Relaxed surfaces of HoNi4In (Cmmm)

Miller indices refer to the conventional cell with roughly a = 5.0 Å, b = 8.9 Å, c = 4.0 Å. A slab's termination, or an adsorbate's site, needn't be the most stable one. Unless it was free, the lattice is the bulk crystal's, which may come from another functional.

A (010) slab (2 Ho, 2 In and 8 Ni atoms), relaxed in RPBE with the first 6 atoms held:
12
Lattice="4.1538 0 0 0 5.0437 0 0 0 22.6966" pbc="T T F"
In 2.077 2.522 6.277
Ho 0 0 6.741
Ni 0 2.522 8.132
Ni 2.077 1.261 8.687
Ni 2.077 3.783 8.687
Ni 0 0 9.242
In 2.077 0 10.98
Ho 0 2.522 10.971
Ni 0 0 12.892
Ni 2.077 1.325 13.126
Ni 2.077 3.718 13.126
Ni 0 2.522 13.545

A (010) slab (2 Ho, 2 In and 8 Ni atoms), relaxed in RPBE with the first 6 atoms held:
12
Lattice="4.1538 0 0 0 5.0437 0 0 0 22.6966" pbc="T T F"
Ni 0 2.522 6.67
Ni 2.077 1.325 7.093
Ni 2.077 3.719 7.093
Ni 0 0 7.322
In 2.077 0 9.242
Ho 0 2.522 9.242
Ni 0 0 10.863
Ni 2.077 1.255 11.58
Ni 2.077 3.789 11.58
Ni 0 2.522 12.138
Ho 0 0 13.425
In 2.077 2.522 13.983

A (010) slab with N added as an adsorbate (4 Ho, 4 In, 1 N and 16 Ni atoms), relaxed in RPBE with the first 12 atoms held:
25
Lattice="4.1538 5.0437 0 -4.1538 5.0437 0 0 0 22.6966" pbc="T T F"
Ni 0 2.522 6.67
Ni 0 7.566 6.67
Ni -2.077 3.719 7.093
Ni 2.077 3.719 7.093
Ni -2.077 6.368 7.093
Ni 2.077 6.368 7.093
Ni 0 0 7.322
Ni 0 5.044 7.322
Ho 0 2.522 9.242
In -2.077 5.044 9.242
In 2.077 5.044 9.242
Ho 0 7.566 9.242
Ni 0.014 5.043 10.947
Ni 4.14 5.043 10.947
Ni -2.077 3.751 11.477
Ni 2.077 3.765 11.538
Ni -2.077 6.333 11.478
Ni 2.077 6.319 11.54
Ni 0 2.52 12.138
Ni 0 7.564 12.138
Ho -4.127 5.041 13.611
Ho -0.027 5.041 13.611
In -2.077 2.573 14.002
In -2.077 7.512 14
N -2.077 5.035 14.325
